Relaxed surfaces of LaN2Ca2 (P-3m1)

Miller indices refer to the conventional cell with roughly a = 3.7 Å, c = 9.2 Å. A slab's termination, or an adsorbate's site, needn't be the most stable one. Unless it was free, the lattice is the bulk crystal's, which may come from another functional.

A (01-12) slab (12 Ca, 6 La and 12 N atoms), relaxed in r2SCAN+rVV10:
30
Lattice="3.6638 0 0 0 11.3812 0 0 0 29.2257" pbc="T T F"
Ca 1.832 6.249 7.919
La 1.832 9.587 8.05
Ca 1.832 1.586 8.237
N 0 7.694 8.199
N 0 11.364 8.251
Ca 0 7.911 10.514
N 1.832 9.521 10.575
N 1.832 1.909 10.654
La 0 11.377 10.677
Ca 0 3.48 10.838
Ca 1.832 9.67 13.106
La 1.832 1.78 13.287
N 0 3.612 13.317
N 0 11.238 13.324
Ca 1.832 5.245 13.501
Ca 0 0.062 15.725
N 1.832 1.695 15.909
La 0 3.528 15.938
N 1.832 5.451 15.902
Ca 0 7.019 16.119
Ca 1.832 1.827 18.387
La 1.832 5.311 18.548
N 0 3.398 18.571
N 0 7.168 18.65
Ca 1.832 8.778 18.712
Ca 0 3.721 20.989
N 1.832 5.325 20.975
N 1.832 8.994 21.027
La 0 7.102 21.175
Ca 0 10.44 21.307

A (10-12) slab (12 Ca, 6 La and 12 N atoms), relaxed in r2SCAN+rVV10:
30
Lattice="3.6638 0 0 0 11.3812 0 0 0 35.4177" pbc="T T F"
Ca 1.832 5.149 7.998
N 0 5.251 9.382
Ca 0 3.221 10.483
La 1.832 6.13 11.161
N 1.832 3.64 11.975
N 0 6.489 12.787
Ca 1.832 1.405 13.103
La 0 4.302 13.777
Ca 1.832 7.22 14.327
N 0 1.71 14.59
N 1.832 5.011 15.496
Ca 0 10.992 15.771
La 1.832 2.546 16.397
Ca 0 5.488 17.047
N 1.832 0.109 17.351
N 0 3.192 18.066
Ca 1.832 9.195 18.37
La 0 0.755 19.021
Ca 1.832 3.691 19.646
N 0 9.672 19.921
N 1.832 1.592 20.827
Ca 0 7.463 21.09
La 1.832 10.38 21.641
Ca 0 1.897 22.314
N 1.832 8.194 22.631
N 0 11.043 23.443
La 0 8.553 24.256
Ca 1.832 0.081 24.935
N 1.832 9.432 26.036
Ca 0 9.534 27.42

A (01-19) slab (22 Ca, 11 La and 22 N atoms), relaxed in r2SCAN+rVV10:
55
Lattice="3.6638 0 0 -1.8319 30.0789 0 0 0 29.549" pbc="T T F"
Ca 0 2.676 8.013
N 1.832 1.457 8.948
Ca 1.832 5.765 8.921
N 0 4.474 9.707
Ca 0 8.801 9.947
La 1.832 29.92 9.867
N 1.832 7.477 10.738
La 1.832 2.843 10.911
Ca 1.832 11.806 10.91
N 0 28.595 11.075
N 0 10.479 11.736
Ca 0 14.847 11.838
Ca 1.832 27.214 11.793
N 0 1.403 11.92
La 0 5.854 11.872
N 1.832 13.494 12.67
Ca 1.832 17.908 12.758
Ca 1.832 0.018 12.872
La 1.832 8.883 12.89
N 1.832 4.502 13.026
N 0 16.535 13.585
Ca 0 20.991 13.703
La 0 11.967 13.842
Ca 0 3.022 13.887
N 0 7.514 14.061
N 1.832 19.589 14.502
Ca 1.832 24.09 14.664
La 1.832 15.062 14.775
Ca 1.832 6.034 14.885
N 1.832 10.534 15.048
N 0 22.609 15.488
La 0 18.156 15.707
Ca 0 27.102 15.662
Ca 0 9.132 15.846
N 0 13.589 15.964
N 1.832 25.622 16.523
Ca 0 0.027 16.677
La 1.832 21.241 16.659
Ca 1.832 12.215 16.791
N 1.832 16.629 16.879
N 0 28.72 17.629
Ca 0 15.277 17.711
La 0 24.27 17.677
Ca 1.832 2.91 17.756
N 0 19.645 17.813
N 0 1.528 18.474
Ca 1.832 18.318 18.639
La 1.832 27.281 18.638
N 1.832 22.647 18.811
Ca 0 21.323 19.602
La 1.832 0.203 19.682
N 0 25.65 19.842
Ca 1.832 24.359 20.628
N 1.832 28.667 20.601
Ca 0 27.448 21.536

A (01-11) slab (10 Ca, 5 La and 10 N atoms), relaxed in r2SCAN+rVV10:
25
Lattice="3.6638 0 0 1.8319 9.9664 0 0 0 33.4496" pbc="T T F"
Ca 1.832 0.599 9.86
N 3.664 1.896 10.427
La 1.832 3.795 10.755
N 3.664 5.406 11.384
Ca 1.832 7.003 11.744
Ca 3.664 1.554 12.733
N 1.832 3.073 13.198
La 3.664 4.87 13.745
N 1.832 6.7 14.197
Ca 3.664 8.184 14.767
Ca 1.832 2.618 15.677
N 3.664 4.097 16.281
La 1.832 5.926 16.725
N 3.664 7.754 17.169
Ca 1.832 9.234 17.772
Ca 3.664 3.667 18.683
N 1.832 5.151 19.253
La 3.664 6.982 19.705
N 1.832 8.778 20.252
Ca 1.832 0.331 20.717
Ca 1.832 4.848 21.705
N 3.664 6.446 22.065
La 1.832 8.056 22.695
N 3.664 9.956 23.023
Ca 3.664 1.286 23.59

A (10-11) slab (14 Ca, 7 La and 14 N atoms), relaxed in r2SCAN+rVV10:
35
Lattice="3.6638 0 0 1.8319 9.9664 0 0 0 39.4654" pbc="T T F"
N 3.663 6.658 9.872
La 1.832 7.811 10.282
Ca 3.663 4.764 10.922
Ca 1.832 1.009 11.015
N 3.663 9.15 12.232
N 1.832 5.524 12.359
La 3.664 6.838 13.431
Ca 1.831 9.737 13.591
Ca 1.832 3.823 13.938
N 1.831 7.931 15.15
N 3.664 4.627 15.314
Ca 3.663 8.74 16.473
La 1.832 5.848 16.606
Ca 3.664 2.895 16.941
N 3.664 7.031 18.17
N 1.832 3.706 18.299
Ca 1.832 7.846 19.493
La 3.664 4.916 19.733
Ca 1.832 1.985 19.972
N 1.832 6.125 21.166
N 3.664 2.8 21.295
Ca 3.664 6.936 22.525
La 1.832 3.983 22.86
Ca 3.664 1.091 22.993
N 3.664 5.204 24.152
N 1.833 1.901 24.315
Ca 1.832 6.008 25.527
Ca 1.833 0.094 25.875
La 3.664 2.994 26.034
N 1.832 4.308 27.107
N 3.665 0.681 27.233
Ca 3.664 5.067 28.543
Ca 1.831 8.822 28.45
La 1.832 2.02 29.183
N 3.664 3.173 29.593

A (01-18) slab (20 Ca, 10 La and 20 N atoms), relaxed in r2SCAN+rVV10:
50
Lattice="3.6638 0 0 0 27.0848 0 0 0 29.3293" pbc="T T F"
Ca 0 2.738 8.002
N 1.832 1.488 8.894
Ca 1.832 5.795 9.013
N 0 4.478 9.753
La 0 26.928 9.755
Ca 0 8.796 10.14
La 1.832 2.809 10.903
N 1.832 7.444 10.886
N 1.832 25.566 10.92
Ca 1.832 11.774 11.204
Ca 0 24.162 11.594
N 0 1.338 11.866
La 0 5.788 11.966
N 0 10.415 11.976
Ca 0 14.789 12.244
Ca 1.832 27.005 12.766
N 1.832 13.397 13.022
N 1.832 4.394 13.074
La 1.832 8.788 13.083
Ca 1.832 17.831 13.288
Ca 0 2.887 13.881
N 0 16.411 14.041
La 0 11.848 14.139
N 0 7.37 14.203
Ca 0 20.897 14.35
Ca 1.832 5.866 14.979
N 1.832 19.393 15.126
La 1.832 14.915 15.191
N 1.832 10.352 15.288
Ca 1.832 23.876 15.448
Ca 0 8.932 16.041
La 0 17.975 16.246
N 0 13.366 16.307
N 0 22.369 16.255
Ca 0 26.842 16.563
Ca 1.832 11.974 17.086
N 1.832 16.348 17.353
La 1.832 20.975 17.363
N 1.832 25.425 17.463
Ca 1.832 2.601 17.735
Ca 0 14.989 18.126
N 0 1.197 18.409
N 0 19.319 18.443
La 0 23.954 18.427
Ca 1.832 17.967 19.189
N 1.832 22.285 19.576
La 1.832 26.919 19.574
Ca 0 20.968 20.316
N 0 25.275 20.435
Ca 1.832 24.025 21.328

A (01-16) slab (16 Ca, 8 La and 16 N atoms), relaxed in r2SCAN+rVV10:
40
Lattice="3.6638 0 0 0 21.2531 0 0 0 28.6066" pbc="T T F"
Ca 0 2.9 7.97
N 1.832 1.567 8.737
Ca 1.832 5.849 9.277
La 0 21.109 9.44
N 0 4.459 9.87
N 1.832 19.622 10.467
Ca 0 8.733 10.691
La 1.832 2.704 10.862
Ca 0 18.168 10.991
N 1.832 7.302 11.289
N 0 1.128 11.674
Ca 1.832 11.616 12.053
La 0 5.577 12.22
Ca 1.832 20.887 12.434
N 0 10.163 12.658
N 1.832 4.046 13.174
Ca 0 14.555 13.404
La 1.832 8.471 13.624
Ca 0 2.48 13.826
N 1.832 13.002 14.038
N 0 6.893 14.569
Ca 1.832 17.415 14.781
La 0 11.424 14.983
Ca 1.832 5.341 15.203
N 0 15.849 15.433
N 1.832 9.732 15.949
Ca 0 20.261 16.173
La 1.832 14.318 16.387
Ca 0 8.28 16.554
N 1.832 18.767 16.933
N 0 12.594 17.317
Ca 1.832 1.727 17.616
La 0 17.191 17.744
Ca 1.832 11.162 17.916
N 0 0.273 18.139
N 1.832 15.436 18.736
La 1.832 20.04 19.167
Ca 0 14.046 19.33
N 0 18.329 19.869
Ca 1.832 16.996 20.637

A (03-34) slab (20 Ca, 10 La and 20 N atoms), relaxed in r2SCAN+rVV10:
50
Lattice="3.6638 0 0 0 29.0453 0 0 0 30.2704" pbc="T T F"
Ca 1.832 2.625 9.862
N 0 3.927 10.386
La 1.832 5.84 10.674
Ca 0 22.263 10.868
N 0 7.455 11.282
N 1.832 23.553 11.36
Ca 1.832 9.038 11.63
La 0 25.486 11.628
Ca 1.832 13.086 11.824
N 1.832 27.122 12.177
N 0 14.407 12.423
Ca 0 28.686 12.519
Ca 0 3.653 12.703
La 1.832 16.252 12.683
N 1.832 5.197 13.114
N 0 17.907 13.272
Ca 1.832 19.429 13.612
La 0 6.933 13.655
Ca 1.832 23.353 13.701
N 1.832 8.808 14.041
N 0 24.841 14.073
Ca 0 10.231 14.604
La 1.832 26.642 14.598
Ca 0 14.115 14.753
N 0 28.417 15.09
N 1.832 15.601 15.18
Ca 1.832 0.858 15.518
Ca 1.832 4.742 15.666
La 0 17.377 15.673
N 0 6.165 16.23
N 1.832 19.177 16.197
La 1.832 8.04 16.615
Ca 0 20.665 16.57
Ca 0 24.589 16.659
N 1.832 26.111 16.999
N 0 9.776 17.156
Ca 1.832 11.32 17.567
La 0 27.766 17.587
N 1.832 0.566 17.847
Ca 1.832 15.332 17.752
N 0 16.896 18.093
Ca 0 1.887 18.447
Ca 0 5.935 18.641
La 1.832 18.532 18.642
N 0 20.465 18.911
N 1.832 7.518 18.989
Ca 1.832 21.755 19.402
La 0 9.133 19.596
N 1.832 11.046 19.885
Ca 0 12.348 20.408

A (03-32) slab (30 Ca, 15 La and 30 N atoms), relaxed in r2SCAN+rVV10:
75
Lattice="3.6638 0 0 0 29.0453 0 0 0 35.4309" pbc="T T F"
Ca 1.832 11.593 10.302
Ca 0 21.364 10.548
Ca 1.832 2.056 10.819
N 0 12.836 10.929
N 1.832 22.619 11.182
La 1.832 14.74 11.365
N 0 3.314 11.454
La 0 24.5 11.622
La 1.832 5.191 11.892
N 0 16.298 12.073
N 1.832 26.06 12.346
Ca 1.832 17.881 12.522
N 0 6.751 12.619
Ca 0 27.632 12.798
Ca 1.832 8.321 13.061
Ca 0 12.401 13.22
Ca 1.832 22.153 13.469
Ca 0 2.841 13.741
N 1.832 13.893 13.758
N 0 23.638 14.02
N 1.832 4.327 14.294
La 0 15.653 14.409
La 1.832 25.393 14.673
La 0 6.083 14.943
N 1.832 17.443 14.954
N 0 27.186 15.232
N 1.832 7.874 15.507
Ca 0 18.888 15.614
Ca 1.832 28.629 15.889
Ca 0 9.324 16.156
Ca 1.832 13.308 16.21
Ca 0 23.047 16.475
Ca 1.832 3.738 16.75
N 0 14.736 16.897
N 1.832 24.481 17.165
N 0 5.177 17.441
La 1.832 16.534 17.451
La 0 26.272 17.715
La 1.832 6.965 17.98
N 0 18.323 17.99
N 1.832 28.064 18.266
N 0 8.764 18.534
Ca 1.832 19.761 18.681
Ca 0 0.453 18.956
Ca 1.832 10.191 19.221
Ca 0 14.176 19.275
Ca 1.832 23.916 19.542
Ca 0 4.611 19.817
N 1.832 15.626 19.924
N 0 25.359 20.199
N 1.832 6.057 20.477
La 0 17.416 20.488
La 1.832 27.151 20.758
La 0 7.847 21.022
N 1.832 19.172 21.137
N 0 28.907 21.411
N 1.832 9.606 21.673
Ca 0 20.658 21.69
Ca 1.832 1.347 21.962
Ca 0 11.098 22.211
Ca 1.832 15.178 22.369
Ca 0 24.912 22.633
N 0 16.748 22.812
Ca 1.832 5.618 22.909
N 1.832 26.485 23.085
N 0 7.202 23.358
La 1.832 18.309 23.539
La 0 28.045 23.809
N 0 20.186 23.977
La 1.832 8.76 24.065
N 1.832 0.881 24.249
N 0 10.663 24.502
Ca 1.832 21.443 24.612
Ca 0 2.136 24.883
Ca 1.832 11.907 25.129

A (02-21) slab (22 Ca, 11 La and 22 N atoms), relaxed in r2SCAN+rVV10:
55
Lattice="3.6638 0 0 1.8319 19.1602 0 0 0 36.3774" pbc="T T F"
Ca 1.832 3.341 8.827
N 3.664 4.417 9.688
La 1.832 6.296 10.381
Ca 1.832 13.211 10.389
N 3.664 14.356 11.203
N 3.664 7.743 11.276
Ca 3.664 3.745 11.904
Ca 1.832 9.278 11.93
La 1.832 16.167 11.904
N 1.832 5.157 12.611
N 3.664 17.594 12.854
Ca 3.664 13.565 13.393
La 3.664 6.811 13.511
Ca 1.832 19.099 13.517
N 1.832 14.951 14.163
N 1.832 8.524 14.281
Ca 1.832 4.199 14.947
Ca 3.664 9.866 15.146
La 3.664 16.607 15.057
N 3.664 5.51 15.825
N 1.832 18.311 15.864
Ca 1.832 14.021 16.496
La 1.832 7.261 16.622
Ca 1.832 0.496 16.713
N 3.664 8.891 17.435
N 3.664 15.347 17.394
Ca 3.664 4.658 18.078
La 1.832 17.058 18.189
Ca 1.832 10.299 18.3
N 1.832 6.066 18.943
N 3.664 18.77 18.984
Ca 3.664 14.461 19.665
La 3.664 7.696 19.755
Ca 3.664 0.935 19.881
N 1.832 15.806 20.514
N 1.832 9.446 20.552
Ca 1.832 5.091 21.231
La 3.664 17.51 21.321
Ca 3.664 10.757 21.43
N 3.664 6.433 22.096
N 3.664 0.006 22.215
La 1.832 8.146 22.866
Ca 1.832 15.018 22.86
Ca 1.832 1.391 22.984
N 3.664 16.523 23.523
N 3.664 9.8 23.766
Ca 3.664 5.679 24.448
Ca 1.832 11.212 24.473
La 1.832 17.95 24.473
N 1.832 7.214 25.102
N 1.832 0.601 25.174
Ca 3.664 1.746 25.988
La 3.664 8.661 25.996
N 1.832 10.54 26.689
Ca 3.664 11.616 27.55

A (01-15) slab (14 Ca, 7 La and 14 N atoms), relaxed in r2SCAN+rVV10:
35
Lattice="3.6638 0 0 -1.8319 18.4649 0 0 0 27.987" pbc="T T F"
Ca 0 3.003 7.945
N 1.832 1.618 8.611
La 1.832 18.329 9.195
Ca 1.832 5.855 9.468
N 0 4.416 9.95
N 0 16.762 10.112
Ca 1.832 15.28 10.524
La 1.832 2.61 10.813
Ca 0 8.642 11.091
N 0 0.962 11.507
N 1.832 7.163 11.558
Ca 0 17.889 12.159
La 0 5.383 12.388
Ca 1.832 11.445 12.661
N 1.832 3.765 13.207
N 0 9.877 13.177
Ca 0 2.161 13.743
La 1.832 8.178 13.993
Ca 0 14.196 14.244
N 0 6.479 14.81
N 1.832 12.592 14.78
Ca 1.832 4.912 15.326
La 0 10.973 15.599
Ca 1.832 16.932 15.828
N 1.832 9.194 16.429
N 0 15.395 16.48
Ca 0 7.715 16.896
La 1.832 13.747 17.174
Ca 1.832 1.077 17.463
N 1.832 18.06 17.875
N 0 11.941 18.037
Ca 1.832 10.502 18.519
La 0 16.493 18.792
N 1.832 14.739 19.376
Ca 0 13.354 20.042

A (01-14) slab (12 Ca, 6 La and 12 N atoms), relaxed in r2SCAN+rVV10:
30
Lattice="3.6638 0 0 0 15.8222 0 0 0 27.041" pbc="T T F"
Ca 0 3.126 7.906
N 1.832 1.678 8.436
La 0 15.711 8.847
N 1.832 14.044 9.606
Ca 1.832 5.826 9.713
Ca 0 12.541 9.861
N 0 4.341 10.023
La 1.832 2.468 10.725
N 0 0.742 11.242
Ca 0 8.456 11.604
Ca 1.832 14.978 11.744
N 1.832 6.864 11.942
La 0 5.076 12.572
N 1.832 3.327 13.222
Ca 1.832 11.01 13.454
Ca 0 1.716 13.587
N 0 9.399 13.819
La 1.832 7.65 14.469
N 0 5.862 15.099
Ca 0 13.57 15.297
Ca 1.832 4.27 15.437
N 1.832 11.984 15.799
La 0 10.258 16.316
N 1.832 8.385 17.018
Ca 1.832 0.185 17.18
Ca 0 6.9 17.328
N 0 14.505 17.435
La 1.832 12.838 18.194
N 0 11.048 18.605
Ca 1.832 9.599 19.136

A (01-11) slab (30 Ca, 15 La and 30 N atoms), relaxed in r2SCAN+rVV10:
75
Lattice="3.6638 0 0 1.8319 28.5206 0 0 0 35.1773" pbc="T T F"
Ca 3.662 3.316 10.402
Ca 1.833 12.827 10.405
Ca 3.663 22.335 10.41
N 1.83 4.566 11.035
N 3.665 14.076 11.038
N 1.831 23.584 11.043
La 3.663 6.449 11.473
La 1.831 15.959 11.478
La 3.666 25.467 11.483
N 1.831 7.996 12.202
N 3.664 17.506 12.207
N 1.832 27.014 12.212
Ca 1.833 0.06 12.669
Ca 3.663 9.563 12.657
Ca 1.832 19.072 12.662
Ca 1.831 4.112 13.327
Ca 3.664 13.621 13.33
Ca 1.833 23.129 13.335
N 3.663 5.591 13.879
N 1.832 15.1 13.883
N 3.665 24.608 13.888
La 1.831 7.333 14.532
La 3.663 16.842 14.536
La 1.833 26.35 14.542
N 3.663 9.115 15.094
N 1.832 18.623 15.099
N 3.665 28.132 15.104
Ca 3.665 1.043 15.762
Ca 1.831 10.547 15.752
Ca 3.664 20.056 15.757
Ca 3.663 5.009 16.341
Ca 1.832 14.518 16.345
Ca 3.665 24.025 16.35
N 1.831 6.431 17.033
N 3.664 15.939 17.038
N 1.832 25.446 17.043
La 3.662 8.211 17.584
La 1.832 17.719 17.589
La 3.665 27.228 17.594
N 3.664 0.487 18.144
N 1.831 9.993 18.134
N 3.664 19.5 18.139
Ca 1.833 1.909 18.837
Ca 3.663 11.413 18.827
Ca 1.832 20.921 18.832
Ca 1.831 5.875 19.415
Ca 3.664 15.383 19.42
Ca 1.833 24.892 19.425
N 3.663 7.307 20.073
N 1.832 16.815 20.078
N 3.664 26.324 20.083
La 1.83 9.089 20.636
La 3.664 18.597 20.641
La 1.833 28.106 20.646
N 1.833 1.327 21.298
N 3.663 10.83 21.289
N 1.832 20.339 21.294
Ca 1.831 12.31 21.842
Ca 3.664 21.818 21.847
Ca 3.665 2.806 21.851
Ca 3.663 6.858 22.509
Ca 1.832 16.367 22.515
Ca 3.665 25.876 22.52
N 1.832 8.425 22.965
N 3.663 17.933 22.971
N 1.833 27.443 22.975
La 1.832 0.47 23.704
La 3.661 9.972 23.695
La 1.833 19.48 23.7
N 3.665 2.352 24.143
N 1.833 11.855 24.134
N 3.663 21.363 24.139
Ca 1.834 3.602 24.776
Ca 3.664 13.104 24.767
Ca 1.831 22.612 24.773

A (02-21) slab (14 Ca, 7 La and 14 N atoms), relaxed in r2SCAN+rVV10:
35
Lattice="3.6638 0 0 -1.8319 19.1602 0 0 0 28.2801" pbc="T T F"
Ca 1.832 6.075 8.608
N 0 7.315 9.219
La 1.832 9.261 9.61
Ca 0 16.301 9.912
N 0 10.818 10.299
N 1.832 17.547 10.593
Ca 1.832 12.424 10.738
La 1.832 0.238 11.056
Ca 0 6.975 11.514
N 0 1.818 11.81
N 1.832 8.497 11.996
Ca 1.832 3.32 12.311
La 0 10.195 12.636
Ca 1.832 17.038 12.883
N 1.832 12.055 13.13
N 0 18.476 13.436
Ca 0 13.433 13.794
La 0 1.051 14.14
Ca 1.832 7.829 14.486
N 1.832 2.786 14.844
N 0 9.207 15.15
Ca 0 4.224 15.397
La 1.832 11.067 15.644
Ca 0 17.942 15.969
N 0 12.765 16.284
N 0 0.284 16.47
Ca 1.832 14.287 16.766
La 1.832 1.864 17.224
Ca 0 8.838 17.542
N 0 3.715 17.687
N 1.832 10.444 17.981
Ca 1.832 4.961 18.368
La 0 12.001 18.67
N 1.832 13.947 19.061
Ca 0 15.187 19.672

A (13-41) slab (24 Ca, 12 La and 24 N atoms), relaxed in r2SCAN+rVV10:
60
Lattice="10.1334 0 0 4.6364 12.3697 0 0 0 27.1001" pbc="T T F"
Ca 10.051 8.02 8.176
La 11.397 3.438 8.817
N 10.647 5.926 8.761
Ca 11.256 11.356 9.062
N 11.652 9.13 9.434
Ca 7.127 11.324 9.414
N 1.993 1.181 9.463
La 2.535 6.664 9.621
Ca 7.931 2.252 9.881
N 3.058 4.283 10.11
N 8.263 0.02 10.321
Ca 3.822 2 10.5
La 13.821 9.901 10.523
Ca 9.459 5.621 10.666
N 9.856 3.242 10.766
N 4.46 7.558 11.111
La 0.481 0.835 11.221
Ca 5.056 5.201 11.237
N 6.012 10.777 11.442
Ca 10.704 8.901 11.579
N 11.304 6.596 11.995
Ca 6.445 8.47 11.959
La 1.943 4.163 12.327
Ca 12.065 12.218 12.479
N 2.865 1.713 12.727
N 12.647 9.867 12.664
Ca 7.844 11.752 12.935
Ca 8.811 3.145 13.169
La 3.271 7.441 13.164
N 4.121 4.939 13.423
N 9.324 0.874 13.677
Ca 4.634 2.667 13.931
La 4.677 10.741 13.936
Ca 10.238 6.43 14.165
N 10.58 4.099 14.373
N 5.435 8.315 14.436
Ca 6.016 5.964 14.621
La 1.368 1.649 14.773
Ca 11.636 9.712 15.141
N 6.777 11.586 15.105
Ca 7.377 9.281 15.521
N 12.069 7.405 15.658
Ca 8.39 0.612 15.863
La 2.83 4.978 15.88
N 13.622 10.624 15.989
N 3.589 2.57 16.334
Ca 3.986 0.192 16.435
Ca 9.623 3.812 16.6
La 4.261 8.281 16.577
N 5.182 5.792 16.78
N 10.387 1.53 16.991
Ca 5.514 3.56 17.219
La 5.413 11.518 17.48
N 11.452 4.631 17.637
Ca 10.955 6.859 17.686
N 6.429 9.053 17.666
Ca 6.826 6.826 18.038
La 2.048 2.374 18.283
N 7.435 12.256 18.339
Ca 8.031 10.162 18.924

A (11-26) slab (18 Ca, 9 La and 18 N atoms), relaxed in r2SCAN+rVV10:
45
Lattice="6.3459 0 0 0 14.4939 0 0 0 29.4038" pbc="T T F"
Ca 2.528 4.432 7.905
Ca 5.435 2.938 9.029
N 4.398 4.894 9.001
N 1.136 3.903 9.782
La 6.309 6.195 9.939
Ca 2.21 1.673 10.224
La 3.146 4.879 11.092
N 4.323 2.222 11.171
N 1.913 6.878 11.26
Ca 5.33 0.158 11.438
Ca 3.68 8.102 11.927
N 5.23 5.91 12.108
N 1.093 0.95 12.294
La 6.313 3.445 12.319
Ca 2.174 13.259 12.657
Ca 0.851 6.706 13.227
La 3.157 2.016 13.48
N 2.049 4.268 13.511
N 4.275 14.038 13.525
Ca 5.317 11.843 13.814
Ca 4.094 5.271 14.343
N 5.268 3.057 14.623
La 0 0.602 14.702
N 1.078 12.641 14.78
Ca 2.252 10.427 15.061
Ca 1.028 3.854 15.589
N 2.071 1.66 15.879
N 4.297 11.429 15.892
La 3.189 13.682 15.924
Ca 5.494 8.992 16.177
Ca 4.172 2.438 16.747
N 5.253 0.253 17.11
La 0.033 12.252 17.085
N 1.115 9.788 17.296
Ca 2.666 7.595 17.477
Ca 1.016 1.045 17.966
N 4.433 8.82 18.144
N 2.023 13.476 18.232
La 3.2 10.819 18.312
Ca 4.136 14.025 19.179
La 0.037 9.502 19.465
N 5.21 11.795 19.621
N 1.948 10.803 20.402
Ca 0.911 12.759 20.374
Ca 3.818 11.265 21.499

A (11-26) slab (28 Ca, 14 La and 28 N atoms), relaxed in r2SCAN+rVV10:
70
Lattice="6.3459 0 0 0 14.4939 0 0 0 35.3744" pbc="T T F"
Ca 2.549 4.555 7.95
Ca 5.459 3.01 9.065
N 4.412 4.958 9.06
N 1.163 3.976 9.78
La 6.328 6.252 10.014
Ca 2.226 1.734 10.217
N 4.33 2.253 11.181
La 3.161 4.888 11.156
Ca 5.337 0.197 11.443
N 1.919 6.879 11.351
Ca 3.729 8.059 12.008
N 1.103 1.025 12.222
N 5.216 5.981 12.162
La 6.33 3.446 12.365
Ca 2.155 13.32 12.606
Ca 0.854 6.68 13.316
La 3.163 2.038 13.511
N 4.26 13.998 13.516
N 2.061 4.265 13.589
Ca 5.284 11.86 13.824
Ca 4.114 5.263 14.437
N 5.277 3.061 14.593
N 1.065 12.696 14.646
La 6.341 0.607 14.72
Ca 2.128 10.501 15.001
Ca 1.023 3.815 15.665
N 2.105 1.553 15.88
La 3.172 13.723 15.896
N 4.23 11.284 15.967
Ca 5.271 9.087 16.199
Ca 4.209 2.446 16.811
N 5.294 0.248 16.993
N 1.05 9.946 17.119
La 0 12.304 17.093
Ca 2.112 7.722 17.353
Ca 1.061 1.029 18.021
La 3.173 10.941 18.281
N 2.123 13.299 18.256
N 4.225 8.503 18.381
Ca 5.31 6.305 18.564
Ca 4.248 14.158 19.175
N 5.289 11.962 19.408
N 1.068 7.198 19.494
La 0.001 9.522 19.478
Ca 2.15 4.937 19.709
Ca 1.045 12.744 20.374
La 3.178 8.145 20.654
N 2.108 10.55 20.728
N 4.242 5.69 20.781
Ca 5.405 3.488 20.937
Ca 4.235 11.385 21.55
N 1.112 4.486 21.785
La 0.01 6.713 21.863
N 5.259 9.247 21.859
Ca 2.319 2.071 22.058
Ca 1.018 9.926 22.768
La 3.189 5.306 23.01
N 4.303 2.77 23.212
N 2.07 7.726 23.152
Ca 5.79 0.692 23.366
Ca 4.182 8.554 23.932
N 1.254 1.872 24.023
La 0.011 3.864 24.218
N 5.189 6.498 24.193
Ca 0.947 7.018 25.158
La 3.191 2.499 25.361
N 2.01 4.775 25.595
N 5.107 3.793 26.315
Ca 4.06 5.741 26.31
Ca 0.624 4.196 27.424
